Relaxed point defects in Ag2BaSiSe4 (I222)

Each is one defect in a periodic cell, named by the atoms that it adds and removes. Nearby atoms may have rearranged, and its site needn't be the most stable one. Unless it was free, the lattice is the bulk crystal's, which may come from another functional.

One interstitial H atom (Ag12Ba6HSe24Si6, charge +1), loosely relaxed in r2SCAN+rVV10:
49
Lattice="0 8.1777 -7.2007 0 -8.1777 -7.2007 -10.5046 -4.0888 -3.6003" pbc="T T T"
Se -9.058 -3.006 -15.609
Ba -3.484 -0.009 -14.39
Ag -6.872 -2.185 -14.327
Ba -10.493 0.052 -14.342
Se -9.208 -5.352 -13.002
Se -4.768 -2.851 -12.976
Se -5.777 -6.946 -12.166
Se -5.698 1.237 -12.186
Se -8.31 -1.307 -12.15
Se -1.326 -1.312 -12.137
Si -7.063 -8.202 -10.771
Ag -3.58 -6.639 -10.846
Ba -6.972 -4.094 -10.771
Ag -10.488 -1.568 -10.762
Ag -3.54 -1.588 -10.786
Si -6.999 -0.015 -10.802
Ag -10.5 1.515 -10.825
Ba -6.902 4.037 -10.832
Si -0.112 -0.077 -10.71
Ag -3.585 1.502 -10.732
Se -8.317 1.276 -9.464
H -9.892 -10.337 -9.373
Se -5.715 -9.436 -9.402
Se -8.353 -6.902 -9.42
Se -5.705 -1.258 -9.401
Se -1.342 1.321 -9.445
Se -4.803 -5.403 -8.522
Se -9.182 -2.809 -8.544
Se -2.172 -2.839 -8.548
Se -4.831 2.796 -8.511
Se -2.208 5.369 -8.539
Ag -0.223 -5.464 -7.383
Ag -7.043 -5.607 -7.219
Si -3.501 -4.101 -7.188
Ag -7.02 -2.527 -7.156
Ba -10.466 -0.009 -7.231
Ba -3.499 -0.004 -7.181
Ag -7.037 2.627 -7.185
Si -3.49 4.069 -7.178
Ag -0.053 -2.462 -7.127
Se -9.202 -5.304 -5.801
Se -2.206 -5.336 -5.758
Se -4.809 -2.803 -5.842
Se -2.181 2.798 -5.824
Se -8.38 -1.379 -4.855
Se -1.321 -1.283 -4.92
Ag -3.534 -1.554 -3.592
Si -0.007 0.018 -3.594
Se -1.379 1.299 -2.288

One interstitial H atom (Ag12Ba6HSe24Si6, charge -1), loosely relaxed in r2SCAN+rVV10:
49
Lattice="0 8.1777 -7.2007 0 -8.1777 -7.2007 -10.5046 -4.0888 -3.6003" pbc="T T T"
Se -9.241 -2.79 -15.748
Si -10.47 -4.117 -14.386
Ag -7.037 -2.359 -14.426
Se -9.089 -5.34 -13.063
Se -4.849 -2.823 -13.06
Se -8.336 -1.293 -12.228
Se -1.229 -1.325 -12.181
Se -5.676 1.323 -12.208
Se -5.665 -6.861 -11.936
Ag -10.479 -6.5 -10.927
Ag -3.435 -1.552 -10.904
Si -7.04 0.037 -10.922
Ag -3.393 -6.598 -10.778
Ba -7.005 -4.058 -10.793
Ag -10.501 -1.623 -10.766
Si -7.049 -8.172 -10.669
Ag -3.557 1.524 -10.679
Se -8.444 1.36 -9.718
Se -5.65 -1.234 -9.628
Se -5.668 -9.404 -9.35
Se -8.38 -6.847 -9.387
Se -1.309 1.228 -9.422
Se -4.815 -5.324 -8.559
Se -9.15 -2.777 -8.566
Se -2.352 5.349 -8.643
Se -2.242 -2.747 -8.537
Se -4.928 2.761 -8.519
Ag -0.142 5.575 -7.408
Ba -3.444 -8.14 -7.192
Ag -7.002 -5.806 -7.206
Si -10.478 -4.037 -7.22
Si -3.594 -3.998 -7.192
Ag -7.029 -1.676 -7.241
Ba -10.324 0.038 -7.194
H -7.685 0.024 -7.209
Ba -3.579 0.028 -7.191
Ag -6.916 1.657 -7.153
Si -3.579 4.058 -7.214
Ag -0.175 -5.48 -7.068
Se -9.191 -5.298 -5.854
Se -4.973 -2.724 -5.89
Se -2.22 2.847 -5.843
Se -2.347 -5.239 -5.733
Se -1.304 -1.231 -4.959
Se -8.418 -1.35 -4.674
Ag -3.617 -1.472 -3.792
Ba -7.006 -4.063 -3.581
Ba -0.049 -4.06 -3.585
Se -1.238 1.341 -2.212

One interstitial H atom (Ag12Ba6HSe24Si6, atomic moments summing to 0.7 μB), relaxed in r2SCAN+rVV10:
49
Lattice="0 8.1777 -7.2007 0 -8.1777 -7.2007 -10.5046 -4.0888 -3.6003" pbc="T T T"
Se -9.208 -2.879 -15.718
Ag -7.009 -2.624 -14.401
Ba -3.544 -0.072 -14.363
Se -9.214 -5.383 -12.954
Se -4.835 -2.865 -13.018
Se -5.686 -6.927 -12.139
Se -8.338 -1.337 -12.124
Se -1.319 -1.345 -12.107
Se -5.731 1.226 -12.104
Si -6.971 -8.212 -10.759
Ag -3.508 -6.65 -10.754
Ag -10.409 -6.622 -10.829
Ba -6.981 -4.099 -10.753
Ag -3.526 -1.599 -10.77
Si -7.052 -0.052 -10.759
Si -0.023 -0.05 -10.756
Ag -10.503 1.501 -10.793
Ba -7.004 4.039 -10.75
Ba -0.01 -4.118 -10.746
Ag -3.562 1.492 -10.725
H -10.423 -8.249 -10.071
Se -5.654 -9.506 -9.422
Se -8.151 -6.863 -9.351
Se -5.702 -1.281 -9.394
Se -8.343 1.234 -9.386
Se -1.336 1.246 -9.42
Se -4.787 -5.419 -8.547
Se -9.178 -2.802 -8.485
Se -2.224 -2.822 -8.499
Se -4.819 2.753 -8.513
Se -2.193 5.316 -8.529
Ba -10.495 -8.219 -7.293
Ag -0.14 -5.666 -7.343
Si -3.5 -4.155 -7.161
Si -10.463 -4.131 -7.169
Ag -6.973 -2.554 -7.153
Ba -3.506 -0.04 -7.152
Ag -0.053 2.53 -7.221
Si -3.505 4.039 -7.17
Ag -6.927 -5.684 -7.098
Ag -7.012 2.465 -7.131
Se -2.313 -5.506 -5.76
Se -9.18 -5.416 -5.809
Se -4.806 -2.884 -5.789
Se -2.191 2.793 -5.784
Se -1.275 -1.283 -4.951
Se -8.263 -1.347 -4.915
Ag -3.459 -1.588 -3.589
Se -1.307 1.201 -2.183
